MgAg2SnTe2Se2 (Fmm2)

This crystal was built from MgAg2SnTe4 (I-42m; itself a constructed crystal) by replacing 50% of the Te by Se in an ordered pattern.

The geometry is from HSE06 (VASP, 450 eV cutoff) under symmetry constraints. Single-point runs followed with LAK (VASP). Values from r2SCAN (VASP) and the machine-learned potential SevenNet-l3i5 follow a separate relaxation.

Computing times, on virtual CPUs of a shared Intel Xeon server
Method | k-points | One run
HSE06 (VASP) | 3×3×3 | 5.5 min on 8 CPUs
r2SCAN (VASP) | 6×6×6 | 4.7 min on 2 CPUs
LAK (VASP) | 6×6×6 | 9.6 min on 1 CPU
LMBJ (VASP) | 6×6×6 | 7.8 min on 1 CPU
HSE12s (VASP) | 3×3×3 | 4.6 min on 8 CPUs
SevenNet-l3i5 | n/a | under 1 s on 1 CPU
One run is the wall time to compute the 8-atom cell from scratch, at fixed geometry with those k-points, plus any analysis of its bands, orbitals and charges, which differs between methods. Semilocal runs correct the energies, forces and stresses of HSE06 (VASP) for a coarse k-mesh, and a single run's time leaves them out.

Spin-orbit coupling is left out of the properties listed below, though the crystal holds Te. The HSE06 k-mesh is coarse, which can put its gap about 0.05 eV off.

Orthorhombic, Fmm2 (No. 42), with a = 8.627 Å, b = 8.888 Å, c = 12.729 Å
Mg 4a (0, 0, 0.0155)
Ag 8b (1/4, 1/4, 0.2390)
Sn 4a (0, 0, 0.5030)
Se 8d (0.259, 0, 0.1234)
Te 8c (0, 0.252, 0.3783)

Mg has 2 Se at 2.62 and 2 Te at 2.81 Å; Ag has 2 Se at 2.67 and 2 Te at 2.79 Å; Sn has 2 Se at 2.58 and 2 Te at 2.75 Å.

Property | Method and value
Band gap (eV) | HSE06 gives 0.70, r2SCAN gives 0.19, LAK gives 0.42
Formation energy (eV/atom) | HSE06 gives −0.503, r2SCAN gives −0.468, SevenNet-l3i5 gives −0.398
Volume per atom (Å³) | HSE06 gives 30.50, r2SCAN gives 30.34, SevenNet-l3i5 gives 31.34
Bulk modulus (GPa) | SevenNet-l3i5 gives 39
Harmonic-mean electron mass (m_e) | LAK gives 0.123

In HSE06 the valence edge is mainly Te p.

At 0 K, SevenNet-l3i5 finds no imaginary vibration in a supercell of 64 atoms. Its HSE06 energy of mixing from MgAg2SnTe4 and MgAg2SnSe4 in the I-42m structure is +13 meV/atom.